Relaxed crystal structures

SrW3 (P21/m), relaxed in r2SCAN:
{"group": "P2_1/m", "cell": {"a": 3.222, "b": 3.216, "c": 32.884, "beta": 90.6}, "sites": [["Sr", "2e", 0.161, 0.25, 0.4454], ["Sr", "2e", 0.7887, 0.25, 0.3315], ["W", "2e", 0.7222, 0.25, 0.742], ["W", "2e", 0.7324, 0.25, 0.8337], ["W", "2e", 0.7426, 0.25, 0.9285], ["W", "2e", 0.7524, 0.25, 0.0237], ["W", "2e", 0.7626, 0.25, 0.1191], ["W", "2e", 0.7726, 0.25, 0.2151]]}

SrW3 (P-3m1), relaxed in r2SCAN:
{"group": "P-3m1", "cell": {"a": 4.471, "c": 124.34}, "sites": [["W", "2d", "1/3", "2/3", 0.0037], ["W", "2c", 0, 0, 0.011], ["W", "2d", "2/3", "1/3", 0.0184], ["W", "2d", "1/3", "2/3", 0.0258], ["W", "2c", 0, 0, 0.0332], ["W", "2d", "2/3", "1/3", 0.0405], ["W", "2d", "1/3", "2/3", 0.0479], ["W", "2c", 0, 0, 0.0553], ["W", "2d", "2/3", "1/3", 0.0626], ["W", "2d", "1/3", "2/3", 0.07], ["W", "2c", 0, 0, 0.0774], ["W", "2d", "2/3", "1/3", 0.0848], ["W", "2d", "1/3", "2/3", 0.0921], ["W", "2c", 0, 0, 0.0995], ["W", "2d", "2/3", "1/3", 0.1068], ["W", "2d", "1/3", "2/3", 0.1142], ["W", "2c", 0, 0, 0.1216], ["W", "2d", "2/3", "1/3", 0.129], ["W", "2d", "1/3", "2/3", 0.1363], ["W", "2c", 0, 0, 0.1438], ["W", "2d", "2/3", "1/3", 0.1511], ["W", "2d", "1/3", "2/3", 0.1585], ["W", "2c", 0, 0, 0.1658], ["W", "2d", "2/3", "1/3", 0.1732], ["W", "2d", "1/3", "2/3", 0.1806], ["W", "2c", 0, 0, 0.188], ["W", "2d", "2/3", "1/3", 0.1952], ["W", "2d", "1/3", "2/3", 0.2032], ["W", "2c", 0, 0, 0.21], ["W", "2d", "2/3", "1/3", 0.2154], ["Sr", "2d", "1/3", "2/3", 0.2326], ["Sr", "2d", "2/3", "1/3", 0.2617], ["Sr", "2c", 0, 0, 0.2897], ["Sr", "2d", "1/3", "2/3", 0.3178], ["Sr", "2d", "2/3", "1/3", 0.3459], ["Sr", "2c", 0, 0, 0.3739], ["Sr", "2d", "1/3", "2/3", 0.4018], ["Sr", "2d", "2/3", "1/3", 0.4297], ["Sr", "2c", 0, 0, 0.4578], ["Sr", "2d", "1/3", "2/3", 0.4859]]}

SrW3 (Immm), relaxed in r2SCAN:
{"group": "Immm", "cell": {"a": 3.257, "b": 4.404, "c": 239.324}, "sites": [["W", "2a", 0, 0, 0], ["W", "2c", 0.5, 0.5, 0], ["W", "4j", 0.5, 0, 0.0093], ["W", "4j", 0, 0.5, 0.0093], ["W", "4i", 0, 0, 0.0187], ["W", "4i", 0.5, 0.5, 0.0187], ["W", "4j", 0.5, 0, 0.028], ["W", "4j", 0, 0.5, 0.028], ["W", "4i", 0, 0, 0.0374], ["W", "4i", 0.5, 0.5, 0.0374], ["W", "4j", 0.5, 0, 0.0467], ["W", "4j", 0, 0.5, 0.0467], ["W", "4i", 0, 0, 0.056], ["W", "4i", 0.5, 0.5, 0.056], ["W", "4j", 0.5, 0, 0.0654], ["W", "4j", 0, 0.5, 0.0654], ["W", "4i", 0, 0, 0.0747], ["W", "4i", 0.5, 0.5, 0.0747], ["W", "4j", 0.5, 0, 0.084], ["W", "4j", 0, 0.5, 0.084], ["W", "4i", 0, 0, 0.0934], ["W", "4i", 0.5, 0.5, 0.0934], ["W", "4j", 0.5, 0, 0.1027], ["W", "4j", 0, 0.5, 0.1027], ["W", "4i", 0, 0, 0.1121], ["W", "4i", 0.5, 0.5, 0.112], ["W", "4j", 0.5, 0, 0.1211], ["W", "4j", 0, 0.5, 0.1213], ["Sr", "4i", 0, 0, 0.1332], ["Sr", "4i", 0.5, 0.5, 0.1476], ["Sr", "4i", 0, 0, 0.1613], ["Sr", "4i", 0.5, 0.5, 0.175], ["Sr", "4i", 0, 0, 0.1885], ["Sr", "4i", 0.5, 0.5, 0.2021], ["Sr", "4i", 0, 0, 0.2159], ["Sr", "4i", 0.5, 0.5, 0.2296], ["Sr", "4i", 0, 0, 0.2432]]}

SrW3 (Cmcm), relaxed in r2SCAN:
{"group": "Cmcm", "cell": {"a": 4.472, "b": 212.092, "c": 4.472}, "sites": [["W", "4c", 0, 0.0037, 0.25], ["W", "4c", 0.5, 0.0037, 0.75], ["W", "4c", 0, 0.0112, 0.75], ["W", "4c", 0.5, 0.0112, 0.25], ["W", "4c", 0, 0.0187, 0.25], ["W", "4c", 0.5, 0.0187, 0.75], ["W", "4c", 0, 0.0262, 0.75], ["W", "4c", 0.5, 0.0262, 0.25], ["W", "4c", 0, 0.0337, 0.25], ["W", "4c", 0.5, 0.0337, 0.75], ["W", "4c", 0, 0.0411, 0.75], ["W", "4c", 0.5, 0.0411, 0.25], ["W", "4c", 0, 0.0486, 0.25], ["W", "4c", 0.5, 0.0486, 0.75], ["W", "4c", 0, 0.0561, 0.75], ["W", "4c", 0.5, 0.0561, 0.25], ["W", "4c", 0, 0.0636, 0.25], ["W", "4c", 0.5, 0.0636, 0.75], ["W", "4c", 0, 0.0711, 0.75], ["W", "4c", 0.5, 0.0711, 0.25], ["W", "4c", 0, 0.0786, 0.25], ["W", "4c", 0.5, 0.0786, 0.75], ["W", "4c", 0, 0.086, 0.75], ["W", "4c", 0.5, 0.086, 0.25], ["W", "4c", 0, 0.0934, 0.25], ["W", "4c", 0.5, 0.0934, 0.75], ["W", "4c", 0, 0.1011, 0.75], ["W", "4c", 0.5, 0.101, 0.25], ["W", "4c", 0, 0.1078, 0.25], ["W", "4c", 0.5, 0.1078, 0.75], ["Sr", "4c", 0, 0.1198, 0.75], ["Sr", "4c", 0.5, 0.134, 0.25], ["Sr", "4c", 0, 0.1476, 0.75], ["Sr", "4c", 0.5, 0.1612, 0.25], ["Sr", "4c", 0, 0.1749, 0.75], ["Sr", "4c", 0.5, 0.1885, 0.25], ["Sr", "4c", 0, 0.2022, 0.75], ["Sr", "4c", 0.5, 0.2159, 0.25], ["Sr", "4c", 0, 0.2295, 0.75], ["Sr", "4c", 0.5, 0.2432, 0.25]]}

SrW3 (Pm-3n), relaxed in r2SCAN:
{"group": "Pm-3n", "cell": {"a": 5.326}, "sites": [["Sr", "2a", 0, 0, 0], ["W", "6c", 0.25, 0, 0.5]]}

SrW3 (P4/nmm), relaxed in r2SCAN:
{"group": "P4/nmm", "origin": 2, "cell": {"a": 4.468, "c": 62.063}, "sites": [["Sr", "2c", 0.25, 0.25, 0.2477], ["Sr", "2c", 0.25, 0.25, 0.3389], ["Sr", "2c", 0.25, 0.25, 0.4316], ["Sr", "2c", 0.25, 0.25, 0.5228], ["Sr", "2c", 0.25, 0.25, 0.6144], ["Sr", "2c", 0.25, 0.25, 0.7083], ["W", "2a", 0.75, 0.25, 0], ["W", "2c", 0.25, 0.25, 0.0257], ["W", "2c", 0.25, 0.25, 0.0769], ["W", "2c", 0.25, 0.25, 0.1283], ["W", "2c", 0.25, 0.25, 0.1798], ["W", "2c", 0.25, 0.25, 0.7729], ["W", "2c", 0.25, 0.25, 0.8216], ["W", "2c", 0.25, 0.25, 0.8723], ["W", "2c", 0.25, 0.25, 0.9234], ["W", "2c", 0.25, 0.25, 0.9745], ["W", "4f", 0.75, 0.25, 0.0512], ["W", "4f", 0.75, 0.25, 0.1024], ["W", "4f", 0.75, 0.25, 0.1534], ["W", "4f", 0.75, 0.25, 0.2045]]}
